Relaxed structures: P63/mmc Pm(0001) on Im-3m Fe(110)

4 cells of Pm(0001) on 8 of Fe(110), with [1-100] along [3-31]; the film is strained by +2.4% and −3.0% in the plane and +0.5% along its normal. The learned potential PET-MAD placed the film on the substrate, for up to three pairs of terminations. DFT then relaxed up to 6 Å on each side of the interface, with the rest of the substrate held and the rest of the film rigid, and the same atoms of each slab alone.

The strained slab of P63/mmc Pm(0001) alone (Pm16), relaxed in r2SCAN+rVV10:
16
Lattice="-4.1208 4.6621 0 -5.7691 -4.6621 0 0 0 22.4" pbc="T T F"
Pm -5.597 -1.979 6.906
Pm -9.097 -0.804 6.916
Pm -2.718 0.353 6.942
Pm -6.222 1.513 6.918
Pm -7.595 -2.431 9.745
Pm -4.727 -0.101 9.73
Pm -8.237 1.07 9.74
Pm -5.334 3.379 9.737
Pm -5.732 -1.933 12.777
Pm -2.847 0.398 12.777
Pm -6.35 1.564 12.777
Pm -3.465 3.895 12.777
Pm -3.582 -1.545 15.606
Pm -7.085 -0.38 15.606
Pm -0.697 0.786 15.606
Pm -4.2 1.951 15.606
